Relaxed structures from a DFT study of an ordered monolayer of the aminosilane C14H16F17NSi (O-H* + R-SiMe2(NMe2) → O-SiMe2R* + HNMe2, R = 1H,1H,2H,2H-perfluorodecyl) on hydroxylated α-Al2O3(0001), with 15.3 bridging OH per nm²

They can include metastable forms, forms that only their symmetry keeps from distorting, and reference structures, such as a clean host or a free molecule. Many lattices were held, and may come from another functional. Learned potentials proposed many of the starting structures, and made any amorphous part.

A slab (21 Al, 24 C, 34 F, 27 H, 36 O and 2 Si atoms), relaxed in rev-vdW-DF2 with the first 15 atoms held:
144
Lattice="2.6948 7.7793 0 -5.3896 6.2234 0 0 0 42" pbc="T T F"
Al -0.897 4.668 1
Al -5.389 6.224 1
Al -1.796 9.335 1
O -0.621 3.009 1.137
O -2.472 5.258 1.137
O 0.401 5.737 1.137
O -4.091 7.293 1.137
O -1.519 7.677 1.137
O 1.121 8.369 1.137
O -3.37 9.925 1.137
O -0.498 10.404 1.137
O -2.417 12.344 1.137
Al 0.899 2.594 2.002
Al -3.592 4.149 2.002
Al 0.001 7.261 2.002
Al -1.796 2.075 2.3
Al -2.694 6.745 2.298
Al -3.592 11.41 2.297
O -0.215 1.624 3.303
O -2.19 3.668 3.294
O 0.616 4.042 3.302
O -3.87 5.603 3.296
O -1.121 6.297 3.306
O 1.4 6.781 3.288
O -3.089 8.337 3.296
O -0.284 8.712 3.309
O -2.013 10.958 3.303
Al -0.897 4.671 4.179
Al -5.387 6.22 4.168
Al -1.798 9.338 4.193
Al 0.896 2.592 4.64
Al -0.003 7.269 4.642
Al -0.891 11.918 4.635
O -0.637 3.226 5.518
O -2.287 5.124 5.512
O 0.225 5.626 5.476
O -4.251 7.2 5.514
O -1.542 7.906 5.533
O 1.317 8.26 5.494
O -3.177 9.8 5.504
O -0.668 10.303 5.517
O -2.411 12.577 5.485
Al -2.677 6.718 6.432
Al -3.582 11.416 6.395
Al -1.782 2.075 6.462
Al -0.009 0.021 6.755
Al -0.899 4.664 6.782
Al -1.832 9.339 6.815
O 0.683 4.18 7.542
O -3.842 5.781 7.613
O -1.281 6.242 7.585
H -0.518 6.864 7.61
O -0.239 8.915 7.58
O -2.195 10.926 7.613
H -1.442 11.56 7.622
O -0.383 1.537 7.669
H 0.344 2.202 7.671
O 1.535 6.684 7.65
O -1.918 3.579 7.875
O -2.886 8.274 7.953
H 0.877 4.294 8.484
H -3.724 6.126 8.514
H 1.895 6.393 8.508
H -0.014 8.969 8.52
Si -1.872 3.69 9.549
H -0.312 7.664 9.629
Si -2.783 8.318 9.627
H 0.102 5.332 9.69
H -1.509 12.462 9.707
H -1.454 6.035 9.822
H -1.432 10.738 9.784
H -3.322 10.801 9.756
C -0.885 5.166 10.124
C -0.938 11.637 10.142
C -1.03 8.179 10.276
C -3.455 9.918 10.389
H -0.127 2.192 10.464
H -4.662 6.701 10.531
H -0.683 9.185 10.496
H 1.099 9.081 10.572
C -1.186 2.307 10.687
H 0.887 3.624 10.679
H -3.031 6.077 10.715
C -3.624 6.991 10.745
H -0.772 5.183 11.217
H -1.01 7.642 11.232
H -1.06 11.685 11.233
H -2.892 10.134 11.31
C -1.361 2.841 12.138
H -2.063 3.684 12.183
C -3.53 7.566 12.181
H -2.696 8.274 12.295
H -4.439 8.115 12.44
H -0.414 3.261 12.512
F -0.427 9.173 12.903
F -2.081 5.895 13.051
C 0.835 9.661 13.207
F -4.264 5.559 13.267
C -3.297 6.535 13.266
F 1.653 8.566 13.34
F -3.041 3.529 14.327
C -2.027 2.643 14.567
C -3.213 7.213 14.68
F -2.082 7.983 14.674
F -0.875 3.348 14.791
F -4.286 8.048 14.804
F 0.368 8.28 15.645
F -2.122 5.418 15.736
C -3.145 6.294 15.937
C 0.263 9.621 15.885
F -4.319 5.607 16.05
F -1.036 9.922 16.152
F -0.38 1.478 16.952
C -1.548 2.133 17.165
F -1.284 3.46 17.297
C -2.815 7.027 17.302
F -3.35 8.275 17.337
F -1.457 7.15 17.357
F -2.982 4.897 18.342
F 0.641 8.048 18.54
C 0.551 9.41 18.533
C -3.259 6.205 18.577
F -0.755 9.783 18.63
F -4.598 6.309 18.778
F -0.087 2.291 19.642
C -1.427 2.176 19.835
F -1.219 6.232 19.815
C -2.51 6.67 19.88
F -2.524 8.034 19.891
F -1.91 3.417 20.123
F 1.598 7.871 20.995
F -3.739 4.969 21.069
F -0.39 8.826 21.088
C 0.954 9.063 21.085
C -3.143 6.183 21.238
F -4.087 7.089 21.61
F -1.122 5.276 22.243
F -0.282 2.685 22.43
C -1.411 1.948 22.475
C -2.173 6.086 22.466
F -1.718 7.316 22.793
F 0.263 10.526 22.858
F 1.433 8.754 23.401
F -2.881 5.601 23.514

A slab (21 Al, 24 C, 34 F, 27 H, 36 O and 2 Si atoms), relaxed in rev-vdW-DF2 with the first 15 atoms held:
144
Lattice="2.6948 7.7793 0 -5.3896 6.2234 0 0 0 42" pbc="T T F"
Al -0.897 4.668 1
Al -5.389 6.224 1
Al -1.796 9.335 1
O -0.621 3.009 1.137
O -2.472 5.258 1.137
O 0.401 5.737 1.137
O -4.091 7.293 1.137
O -1.519 7.677 1.137
O 1.121 8.369 1.137
O -3.37 9.925 1.137
O -0.498 10.404 1.137
O -2.417 12.344 1.137
Al 0.899 2.594 2.002
Al -3.592 4.149 2.002
Al 0.001 7.261 2.002
Al -1.797 2.076 2.301
Al 1.797 5.185 2.298
Al -2.693 6.745 2.299
O -0.217 1.626 3.303
O -2.189 3.672 3.301
O 0.616 4.042 3.309
O -3.867 5.603 3.295
O -1.12 6.294 3.31
O 1.397 6.777 3.284
O -3.089 8.338 3.296
O -0.287 8.712 3.305
O -2.013 10.958 3.301
Al -0.896 4.672 4.197
Al -1.798 9.339 4.188
Al -2.694 13.996 4.159
Al -3.582 4.154 4.636
Al -0.01 7.258 4.639
Al -4.491 8.813 4.642
O -0.641 3.236 5.527
O -2.28 5.135 5.534
O 0.217 5.629 5.499
O -4.242 7.193 5.504
O -1.531 7.904 5.536
O 1.313 8.249 5.471
O -3.182 9.801 5.511
O -0.667 10.308 5.504
O -2.42 12.574 5.471
Al 0.902 9.828 6.411
Al -3.586 11.418 6.403
Al -2.663 6.739 6.475
Al -0.002 0.021 6.733
Al -0.915 4.664 6.82
Al -1.819 9.35 6.805
O -0.399 1.57 7.571
H 0.312 2.251 7.584
O 0.677 4.184 7.585
O -3.842 5.761 7.577
O -0.24 8.906 7.575
O -2.172 10.945 7.597
H -1.426 11.588 7.57
O -1.276 6.213 7.691
O 1.546 6.693 7.653
H -0.522 6.849 7.718
O -1.945 3.621 7.944
O -2.835 8.243 7.891
H 0.822 4.39 8.522
H -3.699 5.948 8.517
H 1.911 6.392 8.504
H -0.019 9.067 8.507
Si -1.992 3.594 9.608
Si -2.969 8.25 9.564
H 0.014 1.918 9.69
H -4.87 6.503 9.747
H -1.676 12.253 9.694
H 0.943 8.781 9.774
H -1.876 10.338 9.844
H -3.544 10.766 9.844
C -4.596 7.503 10.088
C -2.846 10.003 10.197
C -3.491 4.487 10.343
C 0.562 9.638 10.346
H -0.115 5.228 10.396
H -1.698 6.329 10.504
H 0.259 3.524 10.65
H -3.271 5.523 10.601
H -0.473 9.468 10.628
C -0.547 4.257 10.68
H -0.703 7.721 10.687
C -1.741 7.388 10.753
H -4.677 7.496 11.184
H -1.57 1.832 11.289
H -2.852 10.06 11.296
H -1.097 11.772 11.279
C -1.095 4.321 12.118
C -2.302 7.574 12.196
H -3.092 8.335 12.242
H -1.954 3.651 12.258
H -1.453 5.327 12.342
H -2.792 6.655 12.553
F -0.83 9.281 12.947
F 0.334 2.655 13.072
C -0.146 3.952 13.239
F 0.953 4.77 13.291
F -0.206 7.2 13.319
C -1.314 8.019 13.257
F -1.878 2.968 14.44
C -0.948 3.951 14.588
F -1.63 5.133 14.664
C -1.987 8.144 14.688
F -2.6 9.37 14.709
F -2.965 7.198 14.809
F -0.133 9.091 15.764
F 0.259 2.428 15.934
C -0.194 3.716 15.938
C -1.026 8.089 15.936
F 0.868 4.57 15.988
F -0.316 6.932 15.969
F -2.162 3.146 17.21
C -1.063 3.939 17.246
F -1.512 5.215 17.261
C -1.755 8.301 17.32
F -2.231 9.584 17.329
F -2.811 7.444 17.395
F 0.281 8.835 18.456
F 0.1 2.337 18.568
C -0.277 3.647 18.58
F 0.845 4.427 18.591
C -0.865 8.136 18.623
F -0.514 6.838 18.816
F -1.925 4.941 19.829
C -1.063 3.898 19.939
F -2.843 7.996 19.907
C -1.625 8.607 19.921
F -1.801 9.959 19.878
F -1.795 2.787 20.228
F 0.563 5.291 21.044
F 0.821 3.098 21.108
C -0.094 4.107 21.151
F 0.417 8.213 21.152
C -0.939 8.217 21.287
F -1.351 6.963 21.622
F -1.054 10.409 22.343
C -1.304 9.101 22.531
C -0.766 4.029 22.573
F -1.961 4.652 22.605
F -2.612 8.947 22.838
F -0.937 2.739 22.936
F 0.056 4.618 23.471
F -0.566 8.663 23.578

A slab (21 Al, 24 C, 34 F, 27 H, 36 O and 2 Si atoms), relaxed in rev-vdW-DF2 with the first 15 atoms held:
144
Lattice="2.6948 7.7793 0 -5.3896 6.2234 0 0 0 42" pbc="T T F"
Al -0.897 4.668 1
Al -5.389 6.224 1
Al -1.796 9.335 1
O -0.621 3.009 1.137
O -2.472 5.258 1.137
O 0.401 5.737 1.137
O -4.091 7.293 1.137
O -1.519 7.677 1.137
O 1.121 8.369 1.137
O -3.37 9.925 1.137
O -0.498 10.404 1.137
O -2.417 12.344 1.137
Al 0.899 2.594 2.002
Al -3.592 4.149 2.002
Al 0.001 7.261 2.002
Al -1.797 2.075 2.301
Al -2.694 6.746 2.298
Al -3.592 11.41 2.298
O -0.217 1.627 3.302
O -2.191 3.667 3.297
O 0.615 4.042 3.304
O -3.869 5.603 3.293
O -1.121 6.298 3.306
O 1.399 6.783 3.286
O -3.089 8.339 3.297
O -0.285 8.713 3.311
O -2.011 10.956 3.307
Al -0.899 4.672 4.182
Al -5.387 6.221 4.161
Al -1.8 9.335 4.199
Al 0.894 2.599 4.641
Al -0.002 7.269 4.642
Al -0.892 11.916 4.635
O -0.642 3.228 5.525
O -2.285 5.124 5.504
O 0.222 5.628 5.474
O -4.248 7.204 5.504
O -1.534 7.913 5.538
O 1.314 8.263 5.494
O -3.178 9.8 5.51
O -0.665 10.301 5.532
O -2.417 12.579 5.474
Al -2.671 6.72 6.413
Al -3.587 11.419 6.395
Al -1.786 2.069 6.471
Al -0.003 0.024 6.739
Al -0.912 4.664 6.789
Al -1.818 9.351 6.832
O 0.671 4.194 7.55
O -0.381 1.552 7.643
H 0.329 2.236 7.647
O -3.83 5.778 7.569
O -1.293 6.244 7.583
O 1.538 6.696 7.644
H -0.541 6.877 7.633
O -0.233 8.898 7.626
O -2.19 10.945 7.608
H -1.447 11.59 7.596
O -1.941 3.577 7.893
O -2.83 8.313 7.971
H 0.853 4.339 8.491
H -3.697 6.079 8.483
H 1.877 6.41 8.511
H 0.002 8.951 8.565
Si -2.005 3.728 9.564
H -0.195 5.53 9.564
H -5.037 6.96 9.582
Si -2.956 8.373 9.633
H -1.759 12.263 9.605
H -3.33 10.867 9.717
H -1.767 6.069 10.025
C -1.077 5.238 10.137
H -1.472 10.617 10.08
C -4.14 7.03 10.209
C -1.073 11.626 10.163
H 0.631 3.746 10.276
H -3.656 6.054 10.275
C -3.672 9.99 10.275
H -0.604 7.556 10.49
H 0.995 9.133 10.608
H -0.295 2.363 10.721
C -1.378 2.389 10.792
C -1.439 8.18 10.832
H -1.035 9.176 11.034
H -0.792 5.161 11.193
H -4.473 7.234 11.234
H -1.124 11.907 11.228
H -3.38 10.155 11.324
H -2.631 6.742 11.993
C -2.055 7.662 12.145
C -1.76 2.808 12.237
H -1.883 3.898 12.337
H -2.776 8.41 12.508
H -0.022 10.144 12.539
F 0.429 3.208 13.078
F -0.319 1.138 13.246
F -0.777 5.974 13.242
C -0.721 2.455 13.297
C -1.146 7.303 13.313
F 0.028 8.005 13.332
F -3.165 6.999 14.457
C -1.926 7.557 14.646
F -2.067 8.918 14.735
C -1.222 2.788 14.751
F -1.29 4.148 14.826
F 0.208 10.084 14.9
F -4.455 8.877 15.683
F -0.092 6.528 15.806
C -0.353 2.313 15.96
C -1.37 6.972 16.012
F -0.437 0.958 16.086
F -2.164 5.919 16.341
F -0.197 8.699 17.099
C -0.716 3.021 17.335
F -0.049 4.213 17.346
C -1.313 7.948 17.256
F -2.383 8.783 17.29
F -2.05 3.277 17.402
F -4.404 7.978 18.4
C -0.262 2.236 18.626
C -1.219 7.21 18.644
F -0.024 6.545 18.658
F -2.236 6.312 18.764
F 1.626 8.948 18.86
F -0.707 9.329 19.724
F 0.805 4.009 19.832
C -0.255 3.155 19.909
F -1.411 3.879 19.901
C -1.298 8.126 19.933
F -2.607 8.361 20.224
F 0.661 7.336 21.088
F -1.185 6.131 21.2
C -0.692 7.403 21.186
F -4.842 7.476 21.153
C -0.199 2.385 21.282
F -1.47 2.037 21.619
F -3.828 9.931 22.326
C 0.336 3.186 22.521
F -1.132 9.387 22.519
C -1.08 8.039 22.574
F -0.519 4.186 22.828
F -2.286 7.577 22.971
F -0.161 7.675 23.495
F 0.389 2.333 23.571

A slab (28 Al, 24 C, 34 F, 30 H, 48 O and 2 Si atoms), relaxed in rev-vdW-DF2 with the first 20 atoms held:
166
Lattice="-8.9827 3.1117 0 -2.6948 -7.7793 0 0 0 42" pbc="T T F"
Al -3.592 -3.111 1
Al -8.084 -1.556 1
Al 0.001 0 1
Al -4.49 1.556 1
O -4.269 -7.189 1.137
O -8.76 -5.633 1.137
O -5.887 -5.154 1.137
O -3.316 -4.77 1.137
O -10.379 -3.598 1.137
O -7.807 -3.214 1.137
O -5.167 -2.522 1.137
O -2.294 -2.043 1.137
O -9.658 -0.966 1.137
O -6.785 -0.487 1.137
O -4.214 -0.102 1.137
O -8.705 1.453 1.137
Al -1.796 -5.186 2.002
Al -6.287 -3.63 2.002
Al -2.694 -0.518 2.002
Al -7.185 1.038 2.002
Al -4.49 -5.704 2.297
Al -8.984 -4.149 2.3
Al -5.391 -1.037 2.3
Al -9.878 0.52 2.302
O -2.916 -6.155 3.297
O -7.404 -4.596 3.292
O -4.888 -4.103 3.295
O -2.072 -3.73 3.294
O -9.377 -2.558 3.299
O -6.571 -2.175 3.305
O -3.809 -1.491 3.303
O -1.295 -0.999 3.301
O -8.298 0.067 3.316
O -5.791 0.549 3.296
O -2.975 0.933 3.293
O -7.475 2.483 3.301
Al -2.695 -7.776 4.189
Al -3.584 -3.113 4.17
Al -8.086 -1.561 4.197
Al -4.494 1.556 4.161
Al -6.284 -3.622 4.635
Al -10.774 -2.075 4.637
Al -2.697 -0.516 4.64
Al -7.196 1.031 4.653
O -8.573 -5.737 5.47
O -6.068 -5.258 5.477
O -3.319 -4.535 5.476
O -10.572 -3.714 5.483
O -7.789 -2.99 5.525
O -4.996 -2.617 5.527
O -2.466 -2.135 5.52
O -9.463 -1.083 5.499
O -6.96 -0.61 5.548
O -4.219 0.119 5.493
O -1.394 0.471 5.517
O -8.732 1.67 5.538
Al -4.483 -5.698 6.407
Al -8.988 -4.149 6.413
Al -5.38 -1.026 6.472
Al -9.87 0.494 6.457
Al -7.207 -6.195 6.734
Al -3.606 -3.081 6.755
Al -8.077 -1.556 6.817
Al -0.031 0.011 6.808
O -5.668 -6.677 7.597
O -3.091 -6.192 7.646
H -2.313 -5.583 7.646
O -10.123 -5.134 7.568
O -4.76 -4.208 7.613
O -2.068 -3.562 7.6
O -9.289 -2.664 7.605
O -5.664 0.476 7.615
O -7.598 -4.672 7.658
H -6.816 -4.073 7.652
O -4 -1.551 7.677
H -3.266 -0.889 7.672
O -8.506 -0.006 7.67
H -7.753 0.633 7.666
O -6.605 -1.97 7.899
O -1.095 -1.043 7.898
H -5.553 -6.368 8.51
H -9.895 -5.049 8.505
H -4.421 -4.482 8.483
H -1.907 -3.357 8.534
H -9.083 -2.913 8.521
H -5.378 0.258 8.516
Si -6.534 -2.14 9.565
Si -1.029 -1.014 9.566
H -4.034 -6.342 9.718
H -6.337 -4.628 9.821
H -7.79 1.039 9.806
H -3.124 -2.364 9.949
H -8.871 -1.253 9.894
H -4.564 -0.643 9.936
H -2.836 0.566 10.147
H -6.104 0.189 10.239
H -10.362 -5.012 10.305
H -4.763 -3.855 10.26
C -5.859 -3.751 10.283
H -1.686 -3.368 10.344
C -1.741 0.596 10.303
C -8.306 1.867 10.308
H -8.789 -2.986 10.373
C -2.103 -2.348 10.361
C -8.242 -2.025 10.357
C -5.55 -0.747 10.418
F -2.413 -5.497 11.133
H -6.149 -3.756 11.35
H -2.177 -2.099 11.435
H -8.11 -1.755 11.418
H -8.425 1.591 11.366
C -4.249 -6.897 11.808
C -5.332 -0.9 11.947
F -5.214 1.495 11.919
H -5.067 -6.238 12.141
C -2.949 -6.202 12.196
H -4.298 -1.211 12.159
H -5.986 -1.66 12.408
H -1.62 -0.024 12.433
F -10.957 -3.984 12.607
C -5.626 0.404 12.677
F -3.89 -4.136 12.909
F -6.991 0.533 12.858
F -9.909 -1.213 13.052
C -3.142 -5.195 13.372
F -6.928 -4.929 13.881
C -1.835 -4.63 14.026
F -2.199 -2.274 14.016
F -3.639 0.238 13.982
C -4.963 0.584 14.082
F -3.858 -5.827 14.354
F -9.021 -5.293 14.548
C -7.734 -5.733 14.649
F -10.289 -2.479 14.835
C -2.083 -3.337 14.878
F -5.558 -0.273 14.968
F -8.72 -0.104 15.332
F -0.459 -0.72 15.472
F -3.251 -3.478 15.562
F -5.792 -3.697 15.941
C -9.936 0.102 15.913
F -7.972 -3.281 15.985
C -7.269 -5.561 16.14
F -6.13 -6.283 16.34
C -1.023 -1.524 16.423
C -6.98 -4.059 16.506
F -2.331 -1.165 16.581
F -10.069 -0.741 16.979
F -5.548 1.74 16.967
F -10.723 -3.971 17.256
F -6.567 -1.466 17.435
F -8.092 1.14 17.785
C -9.275 1.821 17.787
F -3.796 -6.823 17.993
C -6.89 -3.77 18.043
C -2.674 -7.57 18.1
F -4.843 -2.564 18.3
C -6.194 -2.397 18.362
F -6.18 -4.766 18.648
F -8.153 -3.755 18.562
F -1.076 -1.769 18.794
F -11.187 -4.366 19.364
C -6.543 -1.815 19.771
F -7.815 -1.365 19.805
F -5.713 -0.781 20.032
F -6.38 -2.759 20.727

A slab (28 Al, 24 C, 34 F, 30 H, 48 O and 2 Si atoms), relaxed in rev-vdW-DF2 with the first 20 atoms held:
166
Lattice="-8.9827 3.1117 0 -2.6948 -7.7793 0 0 0 42" pbc="T T F"
Al -3.592 -3.111 1
Al -8.084 -1.556 1
Al 0.001 0 1
Al -4.49 1.556 1
O -4.269 -7.189 1.137
O -8.76 -5.633 1.137
O -5.887 -5.154 1.137
O -3.316 -4.77 1.137
O -10.379 -3.598 1.137
O -7.807 -3.214 1.137
O -5.167 -2.522 1.137
O -2.294 -2.043 1.137
O -9.658 -0.966 1.137
O -6.785 -0.487 1.137
O -4.214 -0.102 1.137
O -8.705 1.453 1.137
Al -1.796 -5.186 2.002
Al -6.287 -3.63 2.002
Al -2.694 -0.518 2.002
Al -7.185 1.038 2.002
Al -4.49 -5.704 2.297
Al -8.984 -4.15 2.3
Al -5.39 -1.037 2.3
Al -9.879 0.521 2.301
O -2.918 -6.155 3.299
O -7.403 -4.598 3.294
O -4.889 -4.103 3.297
O -2.075 -3.729 3.293
O -9.378 -2.559 3.295
O -6.57 -2.176 3.301
O -3.809 -1.489 3.304
O -1.295 -0.997 3.304
O -8.299 0.068 3.313
O -5.79 0.55 3.295
O -2.974 0.934 3.296
O -7.475 2.483 3.302
Al -2.696 -7.776 4.195
Al -3.585 -3.111 4.172
Al -8.086 -1.561 4.187
Al -4.494 1.554 4.167
Al -6.282 -3.625 4.635
Al -10.779 -2.077 4.635
Al -2.695 -0.511 4.642
Al -7.196 1.033 4.651
O -8.571 -5.739 5.474
O -6.064 -5.26 5.488
O -3.318 -4.529 5.479
O -10.573 -3.718 5.481
O -7.79 -2.991 5.514
O -4.998 -2.614 5.526
O -2.467 -2.13 5.522
O -9.467 -1.082 5.486
O -6.961 -0.609 5.535
O -4.214 0.123 5.498
O -1.395 0.471 5.53
O -8.733 1.674 5.542
Al -4.479 -5.695 6.421
Al -8.987 -4.15 6.407
Al -9.872 0.491 6.443
Al -5.386 -1.021 6.463
Al -7.197 -6.193 6.747
Al -2.724 -7.765 6.824
Al -3.611 -3.074 6.759
Al -8.084 -1.556 6.796
O -5.661 -6.679 7.631
O -3.081 -6.175 7.638
H -2.304 -5.565 7.625
O -10.117 -5.131 7.577
O -4.764 -4.203 7.614
O -2.068 -3.54 7.606
O -9.302 -2.66 7.574
O -8.508 -0.005 7.641
O -5.659 0.475 7.613
H -7.755 0.634 7.64
O -7.599 -4.666 7.657
H -6.817 -4.067 7.658
O -4.014 -1.547 7.68
H -3.283 -0.883 7.699
O -6.628 -1.956 7.886
O -1.065 -1.016 7.951
H -5.528 -6.392 8.55
H -9.864 -5.073 8.509
H -4.45 -4.464 8.497
H -1.922 -3.31 8.538
H -9.117 -2.902 8.495
H -5.346 0.214 8.494
Si -6.608 -2.1 9.553
Si -0.952 -1.036 9.617
H -7.889 0.68 9.726
H -6.321 -4.573 9.816
H -3.408 -6.379 9.884
H -3.173 -2.19 9.853
H -9.038 -1.368 9.89
H -5.961 0.295 10.073
H -4.781 -3.731 10.243
H -8.81 -3.117 10.243
H -4.578 -0.816 10.216
C -5.879 -3.674 10.271
C -8.348 -2.113 10.308
C -8.265 1.525 10.309
H -1.851 -3.281 10.367
C -2.197 -2.235 10.356
C -5.653 -0.697 10.435
H -7.485 2.307 10.365
C -3.936 -7.137 10.485
H -5.006 -6.858 10.509
H -6.159 -3.699 11.339
H -8.421 1.174 11.345
H -2.348 -1.972 11.416
H -8.271 -1.925 11.392
F -2.229 -5.103 11.57
C -3.389 -7.134 11.933
F -5.068 1.57 11.895
H -11.405 -4.541 12.002
C -5.87 -0.682 11.955
H -6.925 -0.472 12.197
C -3.134 -5.729 12.426
F -4.289 -4.98 12.416
H -5.607 -1.64 12.432
H -1.379 0.15 12.639
C -5.031 0.391 12.619
F -3.699 -0.004 12.67
F -2.749 -3.215 13.624
F -9.675 -0.949 13.626
C -2.515 -5.599 13.852
F -6.544 -5.286 14.038
F -10.47 -3.385 13.968
F -6.669 1.404 13.992
C -5.472 0.734 14.071
C -1.942 -4.167 14.182
F -3.473 -5.925 14.774
F -5.685 -0.435 14.751
C -7.137 -6.181 14.881
F -1.054 -1.67 15.035
F -3.486 0.759 15.385
F -8.475 -4.335 15.541
C -1.823 -3.845 15.711
F -8.582 0.084 16.024
C -9.879 0.504 16.02
C -7.769 -5.381 16.064
F -3.073 -3.578 16.188
F -5.559 -4.528 16.4
F -10.304 -1.824 16.359
F -5.926 1.575 16.738
F -7.121 -2.475 16.948
F -8.521 2.815 16.868
C -6.706 -4.82 17.078
F -2.346 -1.171 17.262
C -1.215 -1.924 17.398
C -7.167 -3.524 17.824
C -9.043 2.112 17.917
F -6.443 -5.786 18.004
F -8.456 -3.695 18.245
F -1.438 -2.897 18.329
F -3.884 -6.728 18.446
F -8.073 1.327 18.462
F -5.806 -0.847 18.66
F -4.967 -3.403 18.782
C -0.495 0.039 19.002
C -6.282 -3.17 19.07
C -6.404 -1.682 19.536
F -11.067 -4.119 19.589
F -7.707 -1.337 19.661
F -1.257 -0.555 19.95
F -6.653 -3.967 20.111
F -5.801 -1.547 20.737
